Relaxed structures: F-43m ZnSe(110) on Fd-3m Si(110)

3 cells of ZnSe(110) on 3 of Si(110), with [1-1-2] along [1-1-2]; the film is strained by −3.8% and −3.8% in the plane and +3.0% along its normal. The learned potential PET-MAD placed the film on the substrate, for up to three pairs of terminations. DFT then relaxed up to 6 Å on each side of the interface, with the rest of the substrate held and the rest of the film rigid, and the same atoms of each slab alone.

The interface (6 H, 30 Se, 72 Si and 30 Zn atoms), relaxed in r2SCAN+rVV10:
138
Lattice="3.8403 5.431 0 -7.6806 5.431 0 0 0 57.6" pbc="T T F"
H 0.008 2.223 7.24
H -5.749 4.58 7.24
H -1.909 4.58 7.24
H 1.932 4.58 7.24
H -3.832 7.654 7.24
H 0.008 7.654 7.24
Si 0.008 1.355 8.457
Si -5.753 5.451 8.456
Si -1.913 5.451 8.456
Si 1.927 5.451 8.456
Si -3.832 6.786 8.457
Si 0.008 6.786 8.457
Si -3.835 2.723 10.356
Si 0.006 2.723 10.356
Si -5.754 4.077 10.355
Si -1.914 4.077 10.355
Si 1.927 4.077 10.355
Si -3.835 8.154 10.356
Si 0.004 1.359 12.269
Si -5.758 5.435 12.27
Si -1.918 5.435 12.27
Si 1.922 5.435 12.27
Si -3.836 6.79 12.269
Si 0.004 6.79 12.269
Si -3.84 2.716 14.183
Si 0 2.716 14.183
Si -5.76 4.073 14.183
Si -1.92 4.073 14.183
Si 1.92 4.073 14.183
Si -3.84 8.146 14.183
Si 0 1.358 16.104
Si -5.76 5.431 16.104
Si -1.92 5.431 16.104
Si 1.92 5.431 16.104
Si -3.84 6.789 16.104
Si 0 6.789 16.104
Si -3.84 2.716 18.024
Si 0 2.716 18.024
Si -5.76 4.073 18.024
Si -1.92 4.073 18.024
Si 1.92 4.073 18.024
Si -3.84 8.146 18.024
Si 0 1.358 19.944
Si -5.76 5.431 19.944
Si -1.92 5.431 19.944
Si 1.92 5.431 19.944
Si -3.84 6.789 19.944
Si 0 6.789 19.944
Si -3.84 2.716 21.864
Si 0 2.716 21.864
Si -5.76 4.073 21.864
Si -1.92 4.073 21.864
Si 1.92 4.073 21.864
Si -3.84 8.146 21.864
Si 0 1.358 23.784
Si -5.76 5.431 23.784
Si -1.92 5.431 23.784
Si 1.92 5.431 23.784
Si -3.84 6.789 23.784
Si 0 6.789 23.784
Si -3.824 2.75 25.712
Si 0.014 2.7 25.727
Si -1.885 4.08 25.7
Si 1.909 4.086 25.697
Si -3.874 8.146 25.658
Si -1.949 9.485 25.731
Si -1.868 5.566 27.526
Si -3.903 6.695 27.468
Si 1.916 5.426 27.623
Si -0.005 1.342 27.678
Si -5.805 5.359 27.709
Si 0.073 6.868 27.652
Si -1.916 4.203 29.377
Si -3.973 7.938 29.368
Si 0.007 2.868 29.491
Si 1.985 4.082 29.527
Si -1.997 9.226 29.522
Si -3.747 2.733 29.636
Zn 2.751 5.019 31.518
Zn -3.602 7.004 31.479
Se -0.363 1.923 31.646
Se -1.876 5.27 31.552
Zn -2.695 2.761 31.759
Se -2.666 9.457 31.804
Zn -0.5 5.788 33.616
Zn 0.99 2.402 33.671
Se 1.635 4.702 33.677
Se -4.625 6.625 33.695
Se -3.639 2.664 33.916
Zn -5.311 4.359 33.855
Se -0.232 1.935 35.737
Zn -2.255 3.193 35.812
Zn 2.809 5.1 35.771
Se -1.604 5.49 35.777
Zn -3.509 6.949 35.816
Se -2.84 9.249 35.793
Zn 0.922 2.366 37.842
Se -3.492 2.842 37.843
Zn -5.478 4.176 37.842
Se 1.628 4.652 37.843
Zn -0.358 5.986 37.842
Se -4.772 6.462 37.843
Se -0.292 1.937 39.899
Zn -2.278 3.271 39.898
Zn 2.842 5.081 39.898
Se -1.572 5.557 39.899
Zn -3.558 6.891 39.898
Se -2.852 9.178 39.899
Zn 0.922 2.366 41.955
Se -3.492 2.842 41.956
Zn -5.478 4.176 41.955
Se 1.628 4.652 41.956
Zn -0.358 5.986 41.955
Se -4.772 6.462 41.956
Se -0.292 1.937 44.012
Zn -2.278 3.271 44.012
Zn 2.842 5.081 44.012
Se -1.572 5.557 44.012
Zn -3.558 6.891 44.012
Se -2.852 9.178 44.012
Zn 0.948 2.372 46.031
Zn -5.453 4.182 46.031
Zn -0.333 5.992 46.031
Se -3.46 2.85 46.097
Se 1.66 4.661 46.097
Se -4.74 6.471 46.097
Se -0.285 1.934 48.077
Se -1.565 5.554 48.077
Se -2.845 9.175 48.077
Zn -2.29 3.261 48.23
Zn 2.831 5.072 48.23
Zn -3.57 6.882 48.23
Zn 1.329 2.506 49.714
Zn -5.072 4.316 49.714
Zn 0.049 6.127 49.714
Se -3.337 2.893 50.389
Se 1.784 4.703 50.389
Se -4.617 6.513 50.389

The strained slab of F-43m ZnSe(110) alone (30 Se and 30 Zn atoms), relaxed in r2SCAN+rVV10:
60
Lattice="3.8403 5.431 0 -7.6806 5.431 0 0 0 32" pbc="T T F"
Se -0.145 1.988 6.541
Se -1.424 5.608 6.542
Se -2.705 9.228 6.541
Zn -1.881 3.411 7.217
Zn 3.239 5.221 7.218
Zn -3.161 7.031 7.217
Zn 0.904 2.358 8.695
Zn -5.497 4.168 8.695
Zn -0.376 5.978 8.695
Se -3.492 2.84 8.852
Se 1.629 4.65 8.852
Se -4.773 6.46 8.851
Se -0.263 1.947 10.83
Se -1.543 5.568 10.831
Se -2.823 9.189 10.83
Zn -2.255 3.279 10.893
Zn 2.865 5.09 10.893
Zn -3.535 6.9 10.892
Zn 0.924 2.369 12.912
Se -3.49 2.845 12.912
Zn -5.476 4.179 12.912
Se 1.63 4.655 12.912
Zn -0.356 5.989 12.912
Se -4.77 6.465 12.912
Se -0.29 1.94 14.969
Zn -2.276 3.274 14.968
Zn 2.844 5.084 14.968
Se -1.57 5.56 14.969
Zn -3.556 6.894 14.968
Se -2.85 9.181 14.969
Zn 0.924 2.369 17.025
Se -3.49 2.845 17.025
Zn -5.476 4.179 17.025
Se 1.63 4.655 17.025
Zn -0.356 5.989 17.025
Se -4.77 6.465 17.025
Se -0.29 1.94 19.082
Zn -2.276 3.274 19.081
Zn 2.844 5.084 19.081
Se -1.57 5.56 19.082
Zn -3.556 6.894 19.081
Se -2.85 9.181 19.082
Zn 0.949 2.375 21.101
Zn -5.451 4.185 21.101
Zn -0.331 5.995 21.101
Se -3.458 2.853 21.167
Se 1.662 4.664 21.167
Se -4.738 6.474 21.167
Se -0.283 1.937 23.147
Se -1.563 5.557 23.147
Se -2.843 9.178 23.147
Zn -2.288 3.264 23.299
Zn 2.832 5.075 23.299
Zn -3.568 6.885 23.299
Zn 1.331 2.509 24.783
Zn -5.07 4.319 24.783
Zn 0.05 6.13 24.783
Se -3.335 2.896 25.459
Se 1.785 4.706 25.459
Se -4.615 6.516 25.459
